Relaxed structures from a DFT study of La on Hf's site in a stack of monoclinic HfO2(001) between Ti3AlC(001) electrodes

They can include metastable forms and reference structures, such as a clean host or a free molecule. Learned potentials proposed many of the starting structures, and made any amorphous part.

A periodic cell (Al24C16Hf59LaO120Ti56, net moment 0.5 μB), relaxed in r2SCAN:
276
Lattice="11.465 0 0 0.1213 11.555 0 -0.1703 -0.0264 27.0617" pbc="T T T"
Al 5.259 0.045 0.016
Ti 5.611 3.119 0.014
Al 8.365 8.838 0.03
Al 10.996 0.04 0.055
Ti 2.593 6.073 0.054
Al 8.279 3.101 0.238
Al 5.434 5.79 0.231
Al 2.53 8.814 0.183
Ti 1.066 1.586 1.832
Ti 6.861 10.228 1.834
Ti 3.902 1.577 1.867
Ti 1.101 4.431 1.889
Ti 9.716 7.317 1.942
C 2.453 0.124 1.962
C 8.198 0.111 2.027
Ti 6.749 1.531 2.024
Ti 3.916 4.408 2.046
Ti 6.897 7.37 1.994
C 5.423 8.77 2
C 11.161 8.776 2.02
Ti 4.029 10.242 2.016
Ti 9.708 10.199 1.983
Ti 9.664 1.544 2.057
C 5.368 3.002 2.104
C 11.101 3.001 2.051
Ti 9.729 4.486 2.14
C 2.531 5.884 2.116
C 8.273 5.89 2.087
Ti 1.065 7.284 2.054
Ti 3.999 7.307 2.137
Ti 1.12 10.239 2.076
Ti 6.822 4.457 2.245
Ti 8.114 0.027 4.101
Al 5.329 0.108 4.115
Al 11.068 0.131 4.084
Ti 2.522 0.222 4.067
Al 2.502 2.993 4.134
Ti 11.222 3.044 4.145
Ti 11.077 8.697 4.116
Al 2.567 8.766 4.112
Al 8.289 8.771 4.122
Ti 5.524 8.854 4.103
Ti 5.277 2.909 4.186
Al 8.248 2.977 4.165
Ti 2.452 5.775 4.186
Al 5.399 5.894 4.183
Al 11.136 5.884 4.178
Ti 8.331 5.982 4.217
Ti 1.128 10.226 6.035
Ti 9.67 1.525 6.131
C 2.47 0.109 6.16
C 8.206 0.1 6.179
C 11.098 2.992 6.242
Ti 6.833 4.429 6.196
Ti 3.984 7.333 6.162
C 5.431 8.775 6.178
C 11.154 8.77 6.221
Ti 9.707 10.179 6.16
Ti 4.059 10.269 6.197
Ti 6.73 1.474 6.283
Ti 1.098 1.593 6.272
C 5.387 2.982 6.287
Ti 3.919 4.407 6.28
Ti 9.73 4.479 6.264
C 2.536 5.89 6.288
Ti 1.063 7.286 6.284
Ti 6.894 7.366 6.303
Ti 3.919 1.543 6.383
C 8.262 5.89 6.38
Ti 9.698 7.345 6.42
Ti 6.877 10.209 6.358
Ti 1.098 4.428 6.452
Al 2.557 8.882 8.019
Al 11.039 0.031 8.06
Al 8.276 2.907 8.052
Al 5.397 5.857 8.128
Al 5.305 0.062 8.342
Ti 8.292 0.158 8.282
Al 2.575 3.053 8.288
Al 11.097 5.861 8.262
Ti 5.367 8.615 8.256
Ti 11.308 8.962 8.346
Ti 2.388 11.542 8.264
Ti 11.097 2.741 8.373
Ti 5.333 3.185 8.37
Ti 2.642 6.162 8.427
Al 8.394 8.942 8.391
Ti 8.269 5.488 8.538
O 3.564 3.204 9.887
O 2.47 0.713 10.007
O 10.36 5.846 9.959
O 8.059 0.942 10.122
O 5.742 8.269 10.118
O 0.248 2.356 10.315
O 11.276 8.607 10.27
O 5.28 11.47 10.282
O 2.568 6.73 10.435
O 7.625 4.858 10.501
Hf 6.429 6.448 10.88
Hf 1.822 8.538 10.874
Hf 4.056 1.554 11.001
Hf 10.977 4.114 10.955
Hf 7.785 2.857 11.072
Hf 8.836 10.947 11.093
Hf 3.22 4.944 11.191
Hf 0.865 0.63 11.254
O 5.833 2.538 11.384
Hf 10.169 7.35 11.368
Hf 5.443 9.769 11.377
O 8.149 7.285 11.594
O 10.413 0.096 11.715
O 1.256 4.674 11.691
O 3.501 9.394 11.662
O 9.637 3.099 12.128
O 5.11 5.378 12.053
O 7.365 10.05 12.225
O 2.76 0.762 12.424
O 0.594 7.608 12.399
O 3.562 3.167 12.506
O 1.259 10.18 12.457
O 8.12 0.911 12.618
O 10.439 5.587 12.571
O 5.867 7.852 12.63
O 9.735 8.766 12.889
O 0.5 1.668 13.026
O 7.396 3.848 12.994
O 2.892 6.06 13.099
O 5.116 10.814 13.152
Hf 5.429 3.555 13.413
Hf 9.98 1.223 13.503
Hf 7.741 8.205 13.487
Hf 3.096 10.458 13.527
Hf 0.898 5.829 13.554
Hf 9.09 4.55 13.851
Hf 4.549 6.852 13.907
Hf 0.031 9.176 13.899
Hf 6.91 11.504 13.928
Hf 2.27 2.225 13.964
O 5.787 1.71 14.156
O 8.269 6.41 14.235
O 1.326 4.004 14.312
O 3.6 8.631 14.282
O 10.625 11.006 14.325
O 10.021 2.885 14.809
O 5.47 5.163 14.776
O 0.929 7.465 14.933
O 7.823 9.799 14.861
O 3.127 0.505 14.953
O 8.524 0.78 15.146
O 3.932 3.126 15.108
O 10.841 5.415 15.175
O 6.291 7.737 15.193
O 1.678 10.03 15.16
O 8.041 4.26 15.606
O 10.373 8.816 15.66
O 1.194 1.905 15.753
O 3.557 6.568 15.772
O 5.912 11.193 15.771
Hf 4.814 1.435 16.112
Hf 0.272 3.729 16.13
Hf 7.181 6.072 16.109
Hf 9.506 10.663 16.123
Hf 2.596 8.339 16.151
Hf 8.604 2.459 16.453
Hf 3.984 4.727 16.525
Hf 1.666 0.103 16.587
Hf 10.904 7.048 16.55
Hf 6.338 9.365 16.564
O 6.605 2.103 16.72
O 1.973 4.504 16.898
O 4.328 9.074 16.915
O 8.896 6.708 16.973
O 11.244 11.294 16.953
O 10.538 2.622 17.422
O 5.823 5.216 17.424
O 3.576 0.364 17.543
O 1.329 7.328 17.537
O 8.249 9.646 17.511
O 4.15 2.833 17.673
O 8.835 0.573 17.772
O 11.197 5.19 17.81
O 6.65 7.545 17.843
O 2.069 9.782 17.831
O 8.399 3.702 18.099
O 1.293 1.092 18.406
O 3.624 5.694 18.445
O 10.528 8.123 18.353
O 5.962 10.322 18.415
Hf 10.729 0.845 18.727
La 6.285 3.226 18.793
Hf 1.633 5.46 18.778
Hf 8.524 7.793 18.795
Hf 3.96 10.098 18.779
Hf 3.035 1.832 19.174
Hf 9.939 4.231 19.173
Hf 5.32 6.546 19.206
Hf 0.78 8.771 19.206
Hf 7.703 11.055 19.191
O 1.994 3.583 19.515
O 6.617 1.178 19.63
O 4.339 8.271 19.585
O 11.362 10.594 19.631
O 9.092 6.066 19.753
O 10.746 2.519 20.042
O 1.65 7.093 20.146
O 3.875 0.124 20.163
O 8.61 9.407 20.174
O 6.211 4.987 20.34
O 9.263 0.409 20.373
O 7.034 7.399 20.439
O 4.582 2.703 20.476
O 0.154 5.03 20.484
O 2.428 9.647 20.558
O 8.644 3.803 20.858
O 11.13 8.414 21.022
O 6.605 10.731 21.041
O 1.92 1.47 21.077
O 4.229 6.18 21.069
Hf 0.997 3.289 21.348
Hf 5.508 0.972 21.365
Hf 10.283 10.287 21.4
Hf 7.884 5.667 21.458
Hf 3.36 7.953 21.467
Hf 9.206 2.048 21.704
Hf 4.802 4.348 21.843
Hf 0.202 6.644 21.831
Hf 7.086 8.984 21.852
Hf 2.442 11.234 21.916
O 2.763 3.939 22.172
O 7.261 1.61 22.257
O 5.068 8.705 22.261
O 0.495 10.894 22.406
O 11.094 2.287 22.509
O 9.716 5.923 22.561
O 2.051 6.866 22.703
O 4.206 0.016 22.809
O 9.041 9.217 22.784
O 9.535 0.225 22.945
O 5.025 2.448 22.946
O 6.655 4.614 22.913
O 7.401 7.173 23.001
O 0.508 4.724 23.176
O 2.813 9.332 23.32
O 8.835 3.152 23.555
O 11.283 7.772 23.627
O 4.391 5.332 23.701
O 6.756 10.079 23.719
O 1.912 0.737 23.882
Hf -0.095 0.851 23.961
Hf 2.435 4.876 23.962
Hf 6.944 2.554 24.076
Hf 9.281 7.395 24.057
Hf 4.775 9.774 24.123
Hf 3.754 1.584 24.339
Hf 10.269 4.3 24.292
Hf 8.626 10.68 24.381
Hf 6.116 6.164 24.456
Hf 1.577 8.145 24.503
O 5.322 7.978 24.91
O 7.624 0.828 24.985
O 8.172 5.969 25.04
O 11.104 2.603 25.062
O 2.646 3.208 25.06
O 2.233 6.414 25.203
O 5.348 2.34 25.344
O 10.561 11.238 25.322
O 9.031 8.862 25.437
O 4.266 11.447 25.435
Ti 5.162 8.483 26.927
Ti 2.52 11.432 26.933
Ti 7.905 0.38 26.993
Al 2.398 3.035 26.966
Ti 10.86 3.021 26.967
Ti 7.983 5.686 26.994
Al 10.884 5.821 26.96
Ti 11.01 8.726 26.984

A periodic cell (Al24C16Hf59LaO120Ti56), relaxed in HSE06:
276
Lattice="11.465 0 0 0.1213 11.555 0 -0.1703 -0.0264 27.0617" pbc="T T T"
Al 5.284 0.063 0.028
Ti 5.608 3.116 0.034
Ti 11.261 8.736 0.026
Al 11.025 0.026 0.075
Ti 2.594 6.078 0.083
Al 8.389 8.826 0.052
Al 2.541 8.807 0.227
Al 8.283 3.112 0.278
Al 5.458 5.787 0.25
Ti 1.062 1.585 1.836
Ti 6.881 10.232 1.823
Ti 3.907 1.588 1.862
Ti 1.121 4.427 1.9
C 2.459 0.139 1.981
C 8.203 0.113 2.039
Ti 6.756 1.539 2.043
Ti 3.923 4.412 2.037
Ti 9.721 7.332 1.974
Ti 6.897 7.375 1.985
C 5.433 8.789 2.024
Ti 9.727 10.225 1.979
Ti 4.052 10.265 2.027
Ti 9.667 1.554 2.089
C 5.378 3.01 2.114
C 11.108 3.008 2.069
C 2.544 5.891 2.13
C 8.282 5.901 2.095
Ti 1.079 7.29 2.094
Ti 4.016 7.309 2.146
C 11.166 8.791 2.072
Ti 1.154 10.234 2.12
Ti 9.744 4.5 2.156
Ti 6.83 4.464 2.251
Ti 8.12 0.028 4.096
Al 5.339 0.119 4.117
Al 11.077 0.136 4.092
Ti 2.543 0.238 4.071
Al 2.512 2.997 4.135
Ti 11.067 8.709 4.136
Al 2.58 8.768 4.118
Al 8.296 8.784 4.121
Ti 5.549 8.874 4.103
Ti 5.271 2.912 4.182
Al 8.252 2.985 4.164
Ti 11.246 3.046 4.151
Ti 2.458 5.757 4.182
Al 5.403 5.903 4.178
Al 11.146 5.893 4.183
Ti 8.347 6.003 4.215
Ti 1.136 10.229 6.027
Ti 9.68 1.526 6.117
Ti 3.983 7.348 6.147
C 2.473 0.122 6.152
C 8.213 0.106 6.165
C 11.098 3.008 6.232
Ti 6.84 4.435 6.172
C 5.433 8.785 6.16
C 11.16 8.77 6.22
Ti 9.711 10.184 6.165
Ti 4.07 10.284 6.186
Ti 6.734 1.476 6.264
Ti 1.091 1.6 6.278
C 5.396 2.985 6.274
Ti 3.926 4.413 6.277
Ti 9.733 4.493 6.252
C 2.543 5.887 6.257
Ti 1.075 7.288 6.28
Ti 6.899 7.385 6.285
Ti 6.881 10.219 6.347
Ti 3.925 1.552 6.383
C 8.259 5.903 6.364
Ti 9.701 7.35 6.428
Ti 1.102 4.434 6.463
Al 11.051 0.022 8.046
Al 8.271 2.905 8.009
Al 2.562 8.89 7.99
Al 5.408 5.877 8.086
Ti 2.277 -0.009 8.249
Ti 5.369 8.627 8.225
Al 5.314 0.067 8.323
Ti 8.302 0.164 8.253
Ti 11.106 2.718 8.34
Al 2.573 3.036 8.263
Ti 5.291 3.233 8.345
Al 11.1 5.869 8.251
Ti 11.326 8.958 8.329
Ti 2.652 6.2 8.358
Al 8.4 8.957 8.37
Ti 8.274 5.468 8.506
O 3.588 3.227 9.868
O 2.474 0.743 9.976
O 10.377 5.841 9.957
O 8.087 0.989 10.09
O 5.716 8.257 10.086
O 11.294 8.579 10.243
O 0.244 2.355 10.29
O 5.284 11.473 10.277
O 2.557 6.692 10.381
O 7.62 4.85 10.484
Hf 6.444 6.452 10.849
Hf 10.985 4.107 10.939
Hf 1.831 8.517 10.852
Hf 4.065 1.557 10.979
Hf 7.786 2.882 11.066
Hf 8.824 10.99 11.074
Hf 0.866 0.623 11.217
Hf 3.239 4.948 11.193
O 5.839 2.532 11.406
Hf 10.182 7.342 11.357
Hf 5.45 9.76 11.356
O 8.158 7.275 11.583
O 10.416 0.085 11.71
O 1.269 4.666 11.681
O 3.51 9.371 11.653
O 5.122 5.382 12.041
O 9.639 3.105 12.118
O 7.375 10.049 12.208
O 2.764 0.759 12.397
O 0.603 7.599 12.385
O 3.57 3.166 12.496
O 1.273 10.163 12.453
O 8.13 0.902 12.611
O 10.453 5.578 12.566
O 5.881 7.85 12.611
O 9.747 8.731 12.896
O 0.504 1.658 13.002
O 7.406 3.845 12.991
O 2.905 6.061 13.072
O 5.122 10.811 13.125
Hf 5.439 3.543 13.408
Hf 9.992 1.214 13.496
Hf 0.91 5.821 13.54
Hf 7.754 8.198 13.473
Hf 3.105 10.451 13.509
Hf 2.269 2.218 13.949
Hf 9.099 4.547 13.854
Hf 4.563 6.853 13.9
Hf 0.039 9.17 13.893
Hf 6.911 11.497 13.922
O 5.797 1.705 14.163
O 8.267 6.402 14.236
O 1.334 4.001 14.313
O 3.611 8.628 14.283
O 10.627 10.997 14.323
O 10.017 2.877 14.803
O 5.469 5.159 14.77
O 3.12 0.503 14.936
O 0.927 7.459 14.924
O 7.82 9.793 14.851
O 8.529 0.769 15.141
O 3.938 3.115 15.104
O 10.85 5.403 15.172
O 6.294 7.727 15.185
O 1.69 10.018 15.156
O 8.048 4.253 15.611
O 1.189 1.894 15.733
O 10.38 8.81 15.658
O 5.901 11.178 15.75
O 3.549 6.553 15.751
Hf 4.812 1.424 16.105
Hf 0.272 3.715 16.124
Hf 7.177 6.061 16.105
Hf 2.599 8.327 16.143
Hf 9.508 10.651 16.117
Hf 8.595 2.446 16.458
Hf 3.978 4.72 16.523
Hf 10.899 7.04 16.549
Hf 1.661 0.096 16.579
Hf 6.332 9.358 16.56
O 6.6 2.084 16.735
O 1.97 4.488 16.907
O 4.327 9.056 16.926
O 8.891 6.701 16.977
O 11.243 11.287 16.956
O 10.531 2.615 17.415
O 5.817 5.209 17.424
O 3.564 0.359 17.534
O 1.32 7.324 17.532
O 8.237 9.641 17.505
O 4.151 2.824 17.674
O 8.839 0.559 17.77
O 11.195 5.179 17.816
O 6.648 7.539 17.846
O 2.073 9.774 17.833
O 8.389 3.664 18.12
O 10.523 8.118 18.348
O 1.289 1.097 18.392
O 3.617 5.7 18.432
O 5.955 10.341 18.393
Hf 10.727 0.845 18.722
La 6.265 3.219 18.794
Hf 1.631 5.451 18.777
Hf 8.521 7.79 18.793
Hf 3.961 10.096 18.777
Hf 3.023 1.829 19.177
Hf 9.927 4.23 19.183
Hf 5.311 6.542 19.214
Hf 0.774 8.768 19.205
Hf 7.692 11.058 19.192
O 1.994 3.584 19.536
O 4.339 8.273 19.604
O 11.365 10.594 19.636
O 6.645 1.197 19.671
O 9.08 6.061 19.764
O 10.735 2.517 20.047
O 1.634 7.088 20.147
O 3.868 0.128 20.157
O 8.591 9.411 20.166
O 9.265 0.402 20.372
O 6.201 4.978 20.35
O 7.026 7.389 20.446
O 4.582 2.694 20.491
O 0.146 5.018 20.496
O 2.42 9.64 20.576
O 8.65 3.807 20.881
O 11.116 8.408 21.011
O 6.568 10.714 21.017
O 1.905 1.462 21.067
O 4.212 6.168 21.062
Hf 5.499 0.966 21.377
Hf 0.985 3.277 21.361
Hf 10.28 10.28 21.39
Hf 7.875 5.662 21.469
Hf 3.336 7.937 21.472
Hf 9.19 2.037 21.713
Hf 0.18 6.634 21.834
Hf 4.79 4.346 21.862
Hf 7.046 8.981 21.851
Hf 2.413 11.237 21.931
O 2.749 3.931 22.2
O 7.252 1.581 22.301
O 5.038 8.685 22.288
O 0.473 10.889 22.433
O 11.082 2.26 22.516
O 9.701 5.942 22.589
O 2.024 6.846 22.709
O 4.172 0.016 22.817
O 9.005 9.232 22.769
O 9.525 0.216 22.939
O 6.646 4.617 22.926
O 5.022 2.444 22.971
O 7.393 7.178 23.013
O 0.478 4.723 23.211
O 2.789 9.31 23.351
O 8.828 3.131 23.569
O 11.261 7.792 23.602
O 4.388 5.354 23.708
O 6.709 10.112 23.688
O 1.89 0.759 23.875
Hf -0.122 0.852 23.992
Hf 2.419 4.891 23.976
Hf 6.933 2.546 24.108
Hf 9.271 7.442 24.063
Hf 4.735 9.756 24.139
Hf 10.224 4.298 24.339
Hf 8.574 10.696 24.339
Hf 3.739 1.584 24.36
Hf 6.127 6.165 24.474
Hf 1.53 8.134 24.532
O 7.61 0.813 25.047
O 8.226 5.954 25.033
O 5.36 8.001 24.958
O 11.081 2.623 25.078
O 2.649 3.22 25.069
O 2.262 6.432 25.23
O 5.342 2.324 25.373
O 8.859 8.905 25.385
O 10.432 11.305 25.358
O 4.258 11.44 25.445
Ti 7.983 0.434 27.049
Al 2.401 3.047 26.98
Ti 10.849 3.049 26.991
Ti 8.013 5.68 27.008
Al 10.912 5.855 27.006
Ti 5.171 8.461 26.979
Ti 2.54 11.409 26.961
